Relaxed surfaces of Ga2NH2F5 (C2)

Miller indices refer to the conventional cell with roughly a = 8.4 Å, b = 4.9 Å, c = 5.4 Å, beta = 123.3°. A slab's termination, or an adsorbate's site, needn't be the most stable one. Unless it was free, the lattice is the bulk crystal's, which may come from another functional.

A (20-1) slab (30 F, 12 Ga, 12 H and 6 N atoms), relaxed in r2SCAN:
60
Lattice="4.9357 0 0 0 9.3229 0 0 0 26.7473" pbc="T T F"
F 3.218 1.285 7.115
F 0.37 5.223 7.144
F 2.009 8.318 7.869
H 2.163 2.507 8.001
H 4.482 7.166 7.963
Ga 3.456 9.316 8.306
Ga 1.316 4.751 8.513
F 2.834 5.744 8.736
F 0.179 1.075 8.841
N 4.492 7.769 8.787
N 2.025 3.059 8.86
H 0.542 8.032 8.883
H 2.973 3.217 9.203
F 2.749 0.701 9.912
F 0.371 5.395 9.938
Ga 1.221 1.815 10.177
Ga 3.786 6.629 10.188
F 4.638 2.9 10.707
F 2.208 7.535 10.752
F 3.156 5.076 11.249
F 0.644 0.381 11.355
F 2.133 2.643 11.662
F 4.642 7.285 11.733
Ga 3.707 3.531 12.315
Ga 1.261 8.203 12.372
H 0.163 1.596 12.748
H 2.677 6.285 12.726
F 2.68 0.044 12.942
F 0.208 4.701 12.886
N 4.477 2.101 13.374
N 2.057 6.762 13.374
F 2.68 4.158 13.806
F 0.208 8.824 13.861
H 0.163 2.606 13.999
H 2.677 7.24 14.022
Ga 3.707 0.671 14.432
Ga 1.261 5.322 14.375
F 4.642 6.24 15.014
F 2.133 1.559 15.085
F 0.644 3.821 15.392
F 3.156 8.449 15.498
F 4.638 1.302 16.04
F 2.208 5.99 15.995
Ga 1.221 2.387 16.57
Ga 3.786 6.896 16.56
F 2.749 3.501 16.835
F 0.371 8.13 16.81
H 2.973 0.985 17.544
N 2.025 1.143 17.887
F 0.179 3.127 17.906
H 0.542 5.493 17.864
N 4.492 5.756 17.96
F 2.834 7.781 18.011
Ga 1.316 8.774 18.234
Ga 3.456 4.209 18.441
H 2.163 1.696 18.746
H 4.482 6.359 18.785
F 2.009 5.207 18.878
F 3.218 2.918 19.632
F 0.37 8.302 19.604

A (20-1) slab (15 F, 6 Ga, 6 H and 3 N atoms), relaxed in r2SCAN with the first 12 atoms held:
30
Lattice="4.9357 0 0 -2.4679 4.6615 0 0 0 26.2632" pbc="T T F"
F -0.287 2.908 10.755
F 0.712 0.41 11.239
F 2.181 2.574 11.723
Ga -1.215 3.524 12.352
H 0.219 1.622 12.731
F 2.674 0.039 12.93
N -0.404 2.101 13.374
F 2.674 4.163 13.817
H 0.219 2.58 14.017
Ga 3.72 0.678 14.396
F 2.181 1.628 15.024
F 0.712 3.792 15.508
F 3.221 1.246 6.993
H 2.043 2.567 7.877
F -0.493 3.758 7.976
Ga 3.482 0.064 8.266
N 1.999 3.144 8.728
F 0.196 1.082 8.793
H 2.986 3.392 8.866
F 2.804 0.805 9.888
Ga 1.264 1.922 10.024
F -0.271 1.32 16.172
Ga 1.311 2.31 16.492
F 2.855 3.521 16.862
H 3.131 0.989 17.546
N 2.173 1.149 17.872
F 0.36 2.997 18.116
Ga -1.073 4.137 18.243
H 2.236 1.719 18.718
F 2.925 3.689 19.65

A (100) slab (15 F, 6 Ga, 6 H and 3 N atoms), relaxed in r2SCAN with the first 12 atoms held:
30
Lattice="4.9357 0 0 0 5.4459 0 0 0 24.7489" pbc="T T F"
Ga 3.72 2.812 10.471
Ga 1.252 0.083 10.624
F 0.207 1.628 11.033
F 4.649 4.446 10.979
N 2.064 0 12.374
H 2.687 0.801 12.398
F 3.179 2.723 12.374
H 2.687 4.644 12.351
F 0.207 3.818 13.715
F 4.649 1 13.77
Ga 1.252 5.363 14.125
Ga 3.72 2.634 14.278
F 1.369 3.421 7.014
F 3.348 0.372 7.319
Ga 2.551 4.37 7.901
H 3.657 2.205 8.079
H 4.798 3.36 8.151
N 3.884 3.1 8.531
F 1.082 5.376 8.769
F 2.756 1.206 10.115
F 2.088 3.772 10.26
F 2.088 1.674 14.489
F 2.756 4.24 14.634
F 1.082 0.07 15.98
N 3.884 2.346 16.218
H 4.798 2.086 16.598
H 3.657 3.241 16.67
Ga 2.551 1.076 16.848
F 3.348 5.074 17.43
F 1.369 2.025 17.735
